Relaxed structures from a DFT study of interstitial Fe next to interstitial H in Si (Fd-3m)

They can include metastable forms, forms that only their symmetry keeps from distorting, and reference structures, such as a clean host or a free molecule. Many lattices were held, and may come from another functional. Learned potentials proposed many of the starting structures, and made any amorphous part.

A supercell with the defect (1 Fe, 1 H and 216 Si atoms, charge +1, net moment 4 μB), relaxed in HSE06:
218
Lattice="16.3327 0 0 0 0 16.3327 0 -16.3327 0" pbc="T T T"
Si 0.68 -15.652 0.682
Si 6.123 -15.652 0.682
Si 11.57 -15.653 0.684
Si 3.403 -12.929 0.679
Si 8.841 -12.929 0.676
Si 14.29 -12.929 0.68
Si 0.68 -10.21 0.682
Si 6.125 -10.208 0.679
Si 11.565 -10.206 0.679
Si 3.404 -7.492 0.676
Si 8.846 -7.487 0.68
Si 14.288 -7.481 0.68
Si 0.68 -4.762 0.684
Si 6.127 -4.767 0.679
Si 11.568 -4.764 0.683
Si 3.404 -2.042 0.68
Si 8.851 -2.044 0.68
Si 14.29 -2.043 0.683
Si 4.763 -14.289 2.041
Si 10.201 -14.29 2.034
Si 15.654 -14.288 2.039
Si 2.044 -11.57 2.041
Si 7.485 -11.568 2.039
Si 12.928 -11.566 2.036
Si 4.765 -8.848 2.039
Si 10.208 -8.845 2.041
Si 15.654 -8.838 2.033
Si 2.043 -6.131 2.034
Si 7.488 -6.125 2.041
Si 12.931 -6.122 2.043
Si 4.766 -3.405 2.036
Si 10.211 -3.402 2.043
Si 15.651 -3.401 2.045
Si 2.044 -0.679 2.039
Si 7.495 -0.679 2.033
Si 12.932 -0.682 2.045
Si 8.848 -15.652 3.401
Si 14.297 -15.651 3.4
Si 3.398 -15.649 3.401
Si 0.684 -12.935 3.401
Si 6.125 -12.929 3.401
Si 11.558 -12.926 3.391
Si 3.403 -10.207 3.401
Si 8.845 -10.207 3.4
Si 14.286 -10.192 3.386
Si 0.68 -7.485 3.401
Si 6.126 -7.488 3.4
Si 11.567 -7.483 3.402
Si 3.407 -4.775 3.39
Si 8.849 -4.765 3.402
Si 14.29 -4.761 3.406
Si 0.682 -2.035 3.4
Si 6.141 -2.047 3.386
Si 11.571 -2.043 3.406
Si 12.911 -14.299 4.743
Si 15.665 -11.54 4.732
Si 2.034 -3.422 4.743
Si 4.793 -0.668 4.732
Si 2.04 -14.293 4.778
Si 7.489 -14.288 4.76
Si 4.769 -11.563 4.759
Si 10.205 -11.566 4.761
Si 2.045 -8.844 4.76
Si 7.487 -8.846 4.762
Si 12.929 -8.842 4.761
Si 4.766 -6.127 4.761
Si 10.209 -6.123 4.764
Si 15.652 -6.124 4.762
Si 7.491 -3.404 4.761
Si 12.932 -3.4 4.768
Si 10.209 -0.68 4.762
Si 15.648 -0.685 4.77
Si 14.229 -12.852 6.046
Si 3.481 -2.104 6.046
Si 0.666 -15.667 6.15
Si 6.133 -15.653 6.123
Si 11.563 -15.651 6.128
Si 3.407 -12.926 6.115
Si 8.847 -12.928 6.123
Si 0.679 -10.2 6.123
Si 6.127 -10.206 6.124
Si 11.557 -10.196 6.12
Si 3.405 -7.486 6.123
Si 8.847 -7.486 6.122
Si 14.29 -7.484 6.123
Si 0.682 -4.769 6.128
Si 6.137 -4.776 6.12
Si 11.57 -4.763 6.125
Si 8.849 -2.043 6.123
Si 14.296 -2.037 6.133
Si 15.55 -14.167 7.444
Si 2.166 -0.783 7.443
Si 4.77 -14.28 7.472
Si 10.205 -14.288 7.486
Si 2.053 -11.562 7.472
Si 7.488 -11.567 7.482
Si 12.908 -11.548 7.492
Si 4.766 -8.845 7.482
Si 10.203 -8.841 7.486
Si 15.652 -8.842 7.485
Si 2.045 -6.128 7.486
Si 7.492 -6.13 7.486
Si 12.929 -6.125 7.485
Si 4.785 -3.425 7.492
Si 10.208 -3.404 7.485
Si 15.647 -3.408 7.481
Si 7.49 -0.681 7.485
Si 12.925 -0.686 7.481
H 15.888 -0.444 7.664
Fe 0.546 -15.786 8.685
Si 3.44 -15.672 8.837
Si 8.847 -15.652 8.848
Si 14.254 -15.633 8.838
Si 0.661 -12.892 8.838
Si 6.13 -12.931 8.845
Si 11.56 -12.926 8.849
Si 3.401 -10.203 8.845
Si 8.844 -10.207 8.847
Si 14.29 -10.202 8.845
Si 0.681 -7.486 8.848
Si 6.126 -7.489 8.847
Si 11.568 -7.486 8.847
Si 3.407 -4.773 8.849
Si 8.847 -4.765 8.847
Si 14.294 -4.77 8.848
Si 0.7 -2.078 8.838
Si 6.131 -2.043 8.845
Si 11.563 -2.039 8.848
Si 2.049 -14.284 10.215
Si 7.488 -14.292 10.208
Si 12.915 -14.274 10.226
Si 4.768 -11.565 10.196
Si 10.204 -11.564 10.208
Si 15.638 -11.557 10.227
Si 2.041 -8.845 10.208
Si 7.484 -8.849 10.207
Si 12.928 -8.845 10.21
Si 4.769 -6.129 10.209
Si 10.204 -6.129 10.207
Si 15.653 -6.128 10.21
Si 2.058 -3.418 10.225
Si 7.488 -3.405 10.21
Si 12.916 -3.416 10.2
Si 4.776 -0.695 10.227
Si 10.205 -0.68 10.21
Si 15.604 -0.729 10.281
Si 0.672 -15.661 11.603
Si 6.133 -15.654 11.574
Si 11.558 -15.649 11.575
Si 3.417 -12.916 11.579
Si 8.846 -12.929 11.57
Si 14.278 -12.92 11.579
Si 0.679 -10.2 11.574
Si 6.123 -10.209 11.57
Si 11.565 -10.206 11.57
Si 3.404 -7.487 11.57
Si 8.844 -7.489 11.569
Si 14.29 -7.487 11.571
Si 0.684 -4.775 11.575
Si 6.127 -4.767 11.57
Si 11.561 -4.771 11.573
Si 3.412 -2.055 11.579
Si 14.244 -2.089 11.621
Si 8.846 -2.043 11.571
Si 4.765 -14.3 12.931
Si 10.201 -14.289 12.936
Si 15.637 -14.277 12.937
Si 2.033 -11.567 12.931
Si 7.485 -11.569 12.929
Si 12.922 -11.56 12.939
Si 4.764 -8.848 12.929
Si 10.205 -8.846 12.93
Si 15.649 -8.843 12.936
Si 2.044 -6.131 12.936
Si 7.487 -6.127 12.93
Si 12.928 -6.127 12.931
Si 4.773 -3.41 12.939
Si 10.205 -3.404 12.931
Si 15.661 -3.421 12.946
Si 2.056 -0.696 12.937
Si 7.49 -0.684 12.936
Si 12.912 -0.672 12.945
Si 3.403 -15.653 14.296
Si 8.845 -15.653 14.297
Si 14.289 -15.654 14.297
Si 0.679 -12.93 14.296
Si 6.122 -12.928 14.289
Si 11.565 -12.93 14.295
Si 3.404 -10.211 14.289
Si 8.845 -10.208 14.29
Si 14.289 -10.204 14.296
Si 0.68 -7.488 14.297
Si 6.125 -7.488 14.29
Si 11.566 -7.487 14.292
Si 3.403 -4.768 14.295
Si 8.846 -4.767 14.292
Si 14.286 -4.772 14.299
Si 0.679 -2.043 14.297
Si 6.129 -2.044 14.296
Si 11.561 -2.047 14.299
Si 2.041 -14.291 15.654
Si 7.48 -14.291 15.65
Si 12.928 -14.289 15.654
Si 4.764 -11.569 15.651
Si 10.204 -11.567 15.652
Si 15.65 -11.566 15.654
Si 2.042 -8.853 15.65
Si 7.486 -8.847 15.651
Si 12.928 -8.843 15.654
Si 4.766 -6.128 15.652
Si 10.208 -6.125 15.653
Si 15.653 -6.125 15.656
Si 2.044 -3.404 15.654
Si 7.489 -3.405 15.654
Si 12.929 -3.403 15.655
Si 4.766 -0.682 15.654
Si 10.208 -0.679 15.656
Si 15.652 -0.681 15.656
